Relaxed crystal structures

Ba3P6O6N8 (P-3), relaxed in r2SCAN+rVV10:
{"group": "P-3", "cell": {"a": 7.396, "c": 6.282}, "sites": [["Ba", "1a", 0, 0, 0], ["Ba", "2d", "1/3", "2/3", 0.1138], ["P", "6g", 0.1754, 0.3998, 0.6034], ["O", "6g", 0.0745, 0.3675, 0.8227], ["N", "2d", "1/3", "2/3", 0.5736], ["N", "6g", 0.0231, 0.3279, 0.3997]]}

Si2(CN2)N2 (C2), no spin, relaxed in r2SCAN+rVV10:
{"group": "C2", "cell": {"a": 13.691, "b": 4.827, "c": 5.425, "beta": 97.35}, "sites": [["Si", "4c", 0.2023, 0, 0.0793], ["Si", "4c", 0.3016, -0.0014, 0.6112], ["C", "2a", 0, 0.0628, 0], ["C", "2b", 0, 0.5453, 0.5], ["N", "4c", 0.0844, 0.07, -0.0423], ["N", "4c", 0.4224, 0.0506, 0.5832], ["N", "4c", 0.2234, 0.651, 0.1162], ["N", "4c", 0.2727, 0.6528, 0.6318]]}

Li3Ba2TaN4 (C2/c), relaxed in r2SCAN+rVV10:
{"group": "C2/c", "cell": {"a": 11.225, "b": 5.618, "c": 11.014, "beta": 118.83}, "sites": [["Li", "4e", 0, 0.1186, 0.25], ["Li", "8f", 0.1758, 0.2044, 0.5415], ["Ba", "8f", 0.1527, 0.2846, 0.1123], ["Ta", "4e", 0, 0.6374, 0.25], ["N", "8f", 0.0765, 0.1596, 0.6609], ["N", "8f", 0.1382, 0.4284, 0.3864]]}

Li3Ba2NbN4 (C2/c), relaxed in r2SCAN+rVV10:
{"group": "C2/c", "cell": {"a": 11.221, "b": 5.612, "c": 11.005, "beta": 118.83}, "sites": [["Li", "4e", 0, 0.1199, 0.25], ["Li", "8f", 0.1746, 0.2014, 0.5399], ["Ba", "8f", 0.1533, 0.2877, 0.1128], ["Nb", "4e", 0, 0.6388, 0.25], ["N", "8f", 0.0761, 0.1575, 0.6604], ["N", "8f", 0.1386, 0.429, 0.3866]]}

Li4Ca2MgSi2N6 (C2/m), relaxed in r2SCAN+rVV10:
{"group": "C2/m", "cell": {"a": 5.853, "b": 9.756, "c": 5.584, "beta": 94.69}, "sites": [["Li", "8j", 0.1606, 0.1714, 0.6248], ["Ca", "4g", 0, 0.3223, 0], ["Mg", "2a", 0, 0, 0], ["Si", "4i", 0.3208, 0, 0.3677], ["N", "4i", 0.3772, 0, 0.6882], ["N", "8j", 0.1771, 0.1444, 0.2524]]}

Na2CN2 (C2/m), relaxed in r2SCAN+rVV10:
{"group": "C2/m", "cell": {"a": 5.001, "b": 4.925, "c": 5.374, "beta": 108.43}, "sites": [["Na", "4i", 0.3212, 0, 0.6945], ["C", "2a", 0, 0, 0], ["N", "4i", 0.1669, 0, 0.2252]]}

Rb2Pt(CN)4 (Imma), relaxed in r2SCAN+rVV10:
{"group": "Imma", "cell": {"a": 7.203, "b": 11.134, "c": 11.129}, "sites": [["Rb", "4a", 0, 0, 0], ["Rb", "4e", 0, 0.25, 0.7262], ["Pt", "4c", 0.25, 0.25, 0.25], ["C", "8g", 0.25, 0.0724, 0.25], ["C", "8i", 0.2404, 0.25, 0.0725], ["N", "8g", 0.25, 0.5321, 0.25], ["N", "8i", 0.2239, 0.25, 0.9685]]}

SrNH (Pnma), relaxed in r2SCAN+rVV10:
{"group": "Pnma", "cell": {"a": 7.497, "b": 3.941, "c": 5.54}, "sites": [["Sr", "4c", 0.1473, 0.25, 0.1944], ["N", "4c", 0.1152, 0.25, 0.7335], ["H", "4c", 0.014, 0.25, 0.6076]]}
